Relaxed point defects in K3VO4 (Pnma)

Each is one defect in a periodic cell, named by the atoms that it adds and removes. Nearby atoms may have rearranged, and its site needn't be the most stable one. Unless it was free, the lattice is the bulk crystal's, which may come from another functional.

One interstitial H atom (HK24O32V8, charge -1), relaxed in r2SCAN:
65
Lattice="-7.7391 0 8.2869 -7.7391 0 -8.2869 -7.7391 -8.6768 0" pbc="T T T"
K -11.29 -3.964 -6.459
O -9.327 -2.078 -5.975
K -7.334 -0.266 -6.019
O -15.404 -6.441 -4.781
O -12.969 -7.837 -4.621
K -10.276 -6.448 -4.617
O -12.997 -4.98 -4.603
V -9.422 -2.136 -4.256
V -13.807 -6.421 -4.126
K -12.915 -2.018 -3.867
O -10.226 -3.593 -3.817
O -10.273 -0.732 -3.741
O -7.829 -2.13 -3.594
O -13.868 -6.444 -2.405
K -15.837 -8.382 -2.313
K -8.004 -4.58 -2.31
K -15.849 -4.519 -2.202
K -11.957 -8.331 -2.023
K -11.924 -4.578 -1.982
O -9.967 -6.475 -1.85
K -19.579 -8.486 -1.729
O -17.547 -6.434 -1.671
O -4.016 -1.877 -0.57
O -11.724 -2.34 -0.508
O -14.132 -3.721 -0.367
O -6.338 -3.453 -0.413
K -9.035 -2.277 -0.371
O -14.101 -0.843 -0.416
O -6.491 -0.584 -0.392
V -9.799 -6.457 -0.13
H -17.397 -4.25 -0.073
O -17.454 -8.489 0.003
V -17.593 -6.773 0.048
V -13.325 -2.288 0.115
V -5.6 -1.976 0.086
K -13.911 -6.463 0.194
O -8.928 -7.857 0.346
O -8.971 -5.02 0.318
K -6.354 -6.429 0.391
O -11.358 -6.47 0.598
O -19.162 -6.471 0.74
O -16.316 -6.371 1.127
O -13.269 -2.27 1.845
O -5.505 -1.983 1.811
K -11.198 -4.078 1.862
K -11.381 -0.355 1.919
K -3.473 -0.161 1.897
K -15.291 -4.203 2.175
K -7.355 -3.959 2.249
K -7.579 -0.005 2.155
O -9.327 -2.15 2.321
O -12.9 -5.068 3.749
O -12.952 -7.926 3.795
O -15.346 -6.452 3.945
K -10.322 -6.427 4.016
V -9.421 -2.12 4.042
V -13.682 -6.473 4.362
O -10.277 -3.526 4.542
K -12.906 -2.39 4.497
O -10.221 -0.666 4.5
O -7.829 -2.132 4.701
K -15.725 -8.345 5.966
O -13.616 -6.457 6.09
K -11.73 -4.525 6.681
K -9.057 -1.869 7.91

One interstitial H atom (HK24O32V8, atomic moments summing to 0.9 μB), loosely relaxed in r2SCAN:
65
Lattice="-7.7391 0 8.2869 -7.7391 0 -8.2869 -7.7391 -8.6768 0" pbc="T T T"
K -11.242 -4.024 -6.398
K -7.372 -0.289 -6.017
O -9.361 -2.142 -5.924
O -15.376 -6.507 -4.711
O -12.922 -7.898 -4.623
K -10.341 -6.541 -4.462
O -12.973 -5.044 -4.542
V -9.447 -2.154 -4.198
V -13.765 -6.501 -4.085
K -12.887 -2.123 -3.81
O -10.263 -3.594 -3.729
O -10.268 -0.731 -3.692
O -7.844 -2.169 -3.555
K -15.834 -4.607 -2.508
O -13.842 -6.54 -2.36
K -15.816 -8.405 -2.285
K -8.083 -4.623 -2.262
K -11.948 -8.424 -1.887
K -19.666 -8.431 -1.778
O -17.686 -6.456 -1.821
O -10.011 -6.51 -1.822
K -11.983 -4.594 -1.848
O -11.706 -2.234 -0.487
O -3.97 -2.152 -0.536
O -14.197 -0.753 -0.464
O -14.362 -3.768 -0.379
O -6.392 -3.585 -0.384
K -9.036 -2.2 -0.355
O -6.393 -0.727 -0.395
K -16.8 -2.037 -0.301
V -9.906 -6.512 -0.097
V -17.544 -6.408 -0.105
H -15.227 -4.177 -0.037
V -13.374 -2.177 0.092
V -5.574 -2.154 0.103
K -14.135 -6.62 0.301
O -16.638 -4.97 0.331
O -9.099 -7.947 0.394
O -16.754 -7.844 0.394
K -6.438 -6.521 0.35
O -9.058 -5.098 0.386
O -11.5 -6.505 0.565
O -19.133 -6.384 0.564
K -11.281 -4.054 1.83
O -5.488 -2.146 1.829
K -11.29 -0.282 1.764
O -13.279 -2.26 1.863
K -3.521 -0.251 1.885
K -7.398 -4.053 2.261
O -9.367 -2.14 2.273
K -7.397 -0.253 2.307
K -15.117 -4.067 2.499
O -15.363 -6.522 3.678
O -12.947 -7.977 3.8
K -10.349 -6.504 3.816
O -12.911 -5.128 3.794
V -9.457 -2.136 3.996
V -13.75 -6.539 4.298
K -12.871 -2.153 4.424
O -10.283 -3.56 4.495
O -10.268 -0.701 4.49
O -7.849 -2.146 4.621
K -15.823 -8.402 5.977
O -13.82 -6.518 6.022
K -11.945 -4.574 6.431

One interstitial H atom (HK48O64V16, charge +1), loosely relaxed in r2SCAN:
129
Lattice="7.7391 -8.6768 -8.2869 7.7391 8.6768 -8.2869 7.7391 -8.6768 8.2869" pbc="T T T"
O 13.826 -2.173 -14.261
K 12.87 2.159 -12.783
V 13.763 -2.167 -12.533
O 12.938 -3.588 -12.029
O 12.952 -0.73 -12.04
O 15.372 -2.172 -11.908
K 15.134 -4.606 -10.585
K 15.151 0.245 -10.601
K 11.27 4.099 -10.153
O 13.226 -6.504 -10.098
O 20.946 -6.526 -10.09
K 11.263 -4.6 -10.121
K 19.007 -4.599 -10.138
K 11.318 0.302 -10.128
O 13.284 2.212 -10.117
O 11.535 -2.132 -8.846
O 9.095 -3.55 -8.693
O 16.828 -3.602 -8.68
O 9.127 -0.688 -8.682
O 9.071 5.071 -8.671
K 14.229 -2.198 -8.592
V 13.317 -6.505 -8.373
V 21.035 -6.533 -8.367
V 9.933 -2.128 -8.201
K 16.739 -6.438 -7.961
K 9.068 2.217 -7.961
O 21.841 -7.974 -7.884
O 14.148 -7.934 -7.889
K 9.008 -6.522 -7.949
O 14.14 -5.078 -7.879
O 14.229 0.835 -7.915
O 11.717 -6.514 -7.728
O 19.431 -6.534 -7.724
O 11.918 2.357 -7.707
O 10.025 -2.133 -6.477
K 12.008 -0.204 -6.461
K 19.672 -8.954 -6.418
K 11.943 -8.93 -6.418
K 11.959 -4.069 -6.431
O 13.872 -10.833 -5.959
K 8.071 -8.95 -6.003
K 15.794 -8.906 -5.962
K 8.108 -4.055 -6.04
K 15.826 -4.058 -5.968
O 6.128 -2.147 -5.978
O 13.847 -2.149 -5.955
K 8.103 -0.245 -6.013
K 8.077 4.608 -5.978
O 7.845 -6.513 -4.703
O 15.587 -6.499 -4.656
O 7.849 2.165 -4.674
O 10.268 -7.951 -4.553
O 10.284 0.751 -4.554
O 18.002 -7.947 -4.531
K 12.891 -6.507 -4.453
O 10.266 -5.087 -4.545
O 18.021 -5.089 -4.537
O 10.27 3.602 -4.531
K 5.141 2.158 -4.437
K 12.868 2.17 -4.416
V 6.042 -2.144 -4.255
V 13.779 -10.828 -4.231
V 13.764 -2.163 -4.228
V 9.45 -6.523 -4.063
V 17.196 -6.509 -4.031
V 9.455 2.169 -4.041
K 10.356 -2.154 -3.882
K 10.329 -10.843 -3.823
K 18.088 -10.826 -3.765
O 5.215 -3.573 -3.769
O 12.964 -12.263 -3.746
O 12.961 -9.399 -3.744
O 12.945 -3.593 -3.733
O 5.22 -0.722 -3.746
O 12.94 -0.74 -3.721
O 15.383 -10.835 -3.59
O 15.369 -2.163 -3.593
O 7.648 -2.145 -3.614
K 7.393 -4.627 -2.536
K 15.148 -8.399 -2.27
O 9.362 -6.523 -2.336
O 17.133 -6.503 -2.304
K 15.141 -4.609 -2.294
K 7.386 0.293 -2.32
K 15.122 0.259 -2.267
O 9.374 2.15 -2.313
K 15.118 -13.287 -2.238
K 11.284 -8.428 -1.868
K 11.255 -4.661 -1.897
O 13.233 -6.504 -1.817
K 11.24 0.241 -1.84
K 3.509 0.263 -1.837
O 11.513 -10.841 -0.544
O 11.338 -2.302 -0.546
O 3.743 -2.166 -0.544
O 9.082 -9.427 -0.403
O 1.314 -0.751 -0.38
O 9.014 -0.83 -0.357
K 14.215 -10.826 -0.314
O 8.852 -3.753 -0.312
K 14.19 -2.203 -0.311
K 6.348 -2.028 -0.34
V 13.333 -6.5 -0.091
V 5.741 -6.395 -0.13
H 7.947 -4.247 -0.058
V 9.91 -10.849 0.098
V 2.145 -2.173 0.108
V 9.783 -2.25 0.14
O 6.728 -4.968 0.243
K 9.113 -6.704 0.329
O 14.13 -13.788 0.417
O 14.163 -7.922 0.396
O 14.144 -5.065 0.399
O 11.734 -6.505 0.563
O 9.996 -10.84 1.823
O 2.24 -2.169 1.832
O 9.931 -2.211 1.829
K 11.964 -12.746 1.85
K 11.971 -8.933 1.857
K 11.963 -4.107 1.894
K 4.223 -4.011 1.903
K 8.09 -8.96 2.336
K 8.051 -4.095 2.523
O 7.832 -6.535 3.653
O 10.267 -7.945 3.765
O 10.256 -5.09 3.776
V 9.444 -6.525 4.276
K 10.342 -10.835 4.456
O 9.366 -6.517 5.999
